Relaxed surfaces of MgHg2S3 (Imm2)

Miller indices refer to the conventional cell with roughly a = 4.2 Å, b = 12.5 Å, c = 5.9 Å. A slab's termination, or an adsorbate's site, needn't be the most stable one. Unless it was free, the lattice is the bulk crystal's, which may come from another functional.

A (010) slab (6 Hg, 3 Mg and 9 S atoms), relaxed in r2SCAN+rVV10:
18
Lattice="4.1255 0 0 0 5.7812 0 0 0 30.7018" pbc="T T F"
S 2.063 4.267 7.062
Hg 0 5.435 7.703
Mg 2.063 2.936 9.095
S 0 1.642 9.241
S 2.063 4.351 11.131
Hg 0 0.081 11.302
Hg 2.063 3.002 13.279
S 0 1.489 13.392
Mg 0 0.043 15.351
S 2.063 4.516 15.351
S 0 1.489 17.31
Hg 2.063 3.002 17.423
Hg 0 0.081 19.4
S 2.063 4.351 19.57
S 0 1.642 21.461
Mg 2.063 2.936 21.607
Hg 0 5.435 22.998
S 2.063 4.267 23.64

A (130) slab (20 Hg, 10 Mg and 30 S atoms), relaxed in r2SCAN+rVV10:
60
Lattice="5.7812 0 0 0 17.4579 0 0 0 28.8929" pbc="T T F"
Hg 5.717 14.584 8.312
Hg 0.023 8.714 8.368
S 1.175 4.515 8.487
S 4.131 12.882 8.471
S 4.565 1.308 8.585
S 4.126 7.126 8.643
S 1.722 10.296 8.575
S 1.543 16.244 8.591
Hg 2.852 2.905 8.819
Mg 5.739 2.979 9.865
Hg 0.047 11.662 10.014
Hg 2.852 14.548 10.01
Mg 2.915 8.731 10.076
Mg 5.769 17.35 10.183
Hg 0 6.057 10.334
S 1.336 1.522 11.411
S 4.327 4.246 11.489
S 4.363 10.117 11.484
S 1.399 13.143 11.599
S 4.391 15.913 11.576
S 1.645 7.371 11.666
Hg 2.916 0.107 12.841
Mg 2.961 5.71 12.886
Hg 2.957 11.636 12.933
Mg 5.754 14.516 13.03
Hg 0.034 8.818 13.126
Hg 5.765 2.858 13.194
S 4.366 7.113 14.335
S 1.375 16.025 14.323
S 1.596 4.379 14.422
S 4.487 13.034 14.471
S 4.266 1.388 14.57
S 1.475 10.3 14.558
Hg 2.875 14.555 15.698
Hg 2.924 8.595 15.767
Mg 2.864 2.897 15.863
Hg 0.067 5.777 15.96
Mg 0.07 11.703 16.007
Hg 0.025 17.306 16.052
S 4.536 10.041 17.227
S 1.501 1.499 17.317
S 4.29 4.269 17.294
S 1.472 7.296 17.409
S 1.436 13.167 17.403
S 4.226 15.891 17.482
Hg 2.891 11.356 18.559
Mg 2.879 0.062 18.71
Mg 0.024 8.682 18.817
Hg 5.743 2.865 18.883
Hg 2.937 5.751 18.879
Mg 2.848 14.434 19.028
Hg 5.742 14.508 20.074
S 1.235 10.287 20.25
S 4.433 1.169 20.302
S 4.613 7.117 20.318
S 1.675 16.105 20.307
S 1.241 4.531 20.421
S 4.066 12.898 20.406
Hg 2.914 8.698 20.524
Hg 2.826 2.829 20.581

A (132) slab (10 Hg, 5 Mg and 15 S atoms), relaxed in r2SCAN+rVV10 with the first 6 atoms held:
30
Lattice="7.1071 0 0 -0.0434 10.0747 0 0 0 22.6735" pbc="T T F"
Mg 0.001 0.001 11.314
Hg 2.327 3.341 11.329
S 2.295 5.893 11.261
Hg 4.712 6.699 11.346
S 4.77 9.252 11.33
S 7.041 2.44 11.412
S 0.02 2.517 7.028
S 4.604 9.216 6.983
S 2.171 5.847 7.201
Hg 6.786 0.153 7.669
Mg 2.09 3.522 7.665
Hg 4.34 6.864 7.718
S 3.556 2.482 9.238
Hg 6.019 3.264 9.161
Mg 1.147 6.708 9.219
Hg 3.56 9.98 9.165
S 5.983 5.83 9.301
S 1.125 9.15 9.377
S 1.112 9.26 13.302
S 3.645 2.488 13.358
Mg 5.925 3.363 13.414
S 5.915 5.8 13.427
Hg 1.251 6.713 13.5
Hg 3.55 9.983 13.534
Hg 2.055 3.598 14.927
Hg 6.725 0.293 14.976
Mg 4.478 6.864 15.006
S 6.963 2.666 15.516
S 2.361 5.958 15.621
S 4.638 9.153 15.645

A (100) slab (10 Hg, 5 Mg and 15 S atoms), relaxed in r2SCAN+rVV10:
30
Lattice="5.7812 0 0 0 12.3126 0 0 0 22.571" pbc="T T F"
S 1.423 1.98 6.937
S 1.423 10.333 6.937
S 1.595 6.156 7.1
Mg 0.252 0 7.556
Hg 0.355 4.107 7.642
Hg 0.355 8.206 7.642
Hg 2.74 2.008 9.078
Hg 2.74 10.305 9.078
S 4.199 4.13 9.233
Mg 2.834 6.156 9.201
S 4.199 8.182 9.233
S 4.359 0 9.254
Mg 5.69 0 11.285
S 1.378 1.964 11.285
Hg 5.737 4.087 11.285
S 1.499 6.156 11.285
Hg 5.737 8.226 11.285
S 1.378 10.349 11.285
S 4.359 0 13.317
S 4.199 4.13 13.338
S 4.199 8.182 13.338
Mg 2.834 6.156 13.37
Hg 2.74 2.008 13.493
Hg 2.74 10.305 13.493
Hg 0.355 4.107 14.929
Hg 0.355 8.206 14.929
Mg 0.252 0 15.015
S 1.595 6.156 15.471
S 1.423 1.98 15.634
S 1.423 10.333 15.634

A (010) slab (8 Hg, 4 Mg and 12 S atoms), relaxed in r2SCAN+rVV10 with the first 8 atoms held:
24
Lattice="4.1255 0 0 0 5.7812 0 0 0 36.8582" pbc="T T F"
S 2.063 4.472 15.351
Mg 0 5.779 15.351
S 0 1.417 17.334
Hg 2.063 2.921 17.386
Hg 0 0.031 19.473
S 2.063 4.308 19.524
S 0 1.581 21.507
Mg 2.063 2.888 21.507
S 2.063 4.231 7.051
Hg 0 5.401 7.69
Mg 2.063 2.901 9.084
S 0 1.606 9.232
S 2.063 4.317 11.121
Hg 0 0.048 11.3
Hg 2.063 2.97 13.268
S 0 1.451 13.393
S 2.063 4.342 23.465
Hg 0 0.08 23.59
Hg 2.063 2.938 25.558
S 0 1.427 25.737
S 2.063 4.497 27.627
Mg 0 0.01 27.774
Hg 2.063 2.511 29.169
S 0 1.34 29.808
